Relaxed point defects in Mg15CaGe16AsN31 (P1)

Each is one defect in a periodic cell, named by the atoms that it adds and removes. Nearby atoms may have rearranged, and its site needn't be the most stable one. Unless it was free, the lattice is the bulk crystal's, which may come from another functional.

One Ge vacancy (AsCaGe15Mg15N31), relaxed in r2SCANh:
63
Lattice="5.4412 -2.0601 8.2219 -0.0019 10.5745 -8.2235 5.3321 -6.1798 24.665" pbc="T T T"
Mg 2.283 7.4 -2.629
As 2.401 4.818 -0.427
Mg 3.177 7.755 0.474
N 2.349 5.969 1.058
Mg 2.244 1.989 1.499
Ge 3.105 5.11 2.56
N 2.165 3.527 3.004
Ge 2.354 -0.532 3.566
N 3.011 6.318 3.959
Mg 3.201 2.384 4.539
Mg 4.97 6.657 4.585
N 2.429 0.521 5.105
N 5.778 4.791 5.128
N 3.297 3.561 6.296
Ge 3.123 -0.227 6.656
Ge 5.063 4.036 6.656
N 2.198 -1.769 7.178
N 6.072 2.528 7.22
N 3.004 1.035 8.038
N 5.093 5.273 8.042
Mg 4.977 1.361 8.66
N 5.757 -0.523 9.212
Mg 5.831 4.332 9.749
N 4.846 2.564 10.402
N 3.243 -1.68 10.478
Ge 5.032 -1.263 10.77
N 5.995 -2.786 11.303
Ge 5.794 1.685 11.755
N 5.096 0.011 12.131
Mg 4.913 4.609 12.808
N 5.681 2.74 13.292
Mg 5.896 -1.026 13.755
Mg 7.661 3.199 13.79
N 4.906 -2.733 14.573
Ge 4.993 1.997 14.845
N 6 0.487 15.248
N 7.492 4.508 15.355
Ge 5.847 -3.643 15.908
Ge 7.744 0.656 15.866
Ca 4.772 -0.773 16.724
Mg 8.561 3.534 16.874
N 7.772 1.679 17.439
N 5.787 -2.679 17.502
Mg 5.816 2.242 17.94
Mg 7.683 -2.023 17.962
Ge 5.01 -3.354 19.021
Ge 8.495 0.927 18.978
N 7.551 -0.596 19.532
N 5.938 -4.87 19.586
Ge 5.751 -0.369 20.016
Ge 7.737 -4.636 20.077
N 5.064 -2.061 20.383
N 8.403 2.192 20.359
Mg 8.56 -1.753 21.04
N 7.829 -3.628 21.648
Mg 5.874 -3.066 22.069
N 8.607 -0.481 22.789
Ge 8.476 -4.448 23.28
Ge 5.752 -5.717 24.107
N 10.442 1.148 24.488
N 8.65 -5.833 26.877
N 10.226 -1.499 26.918
N 10.253 -6.828 31.006
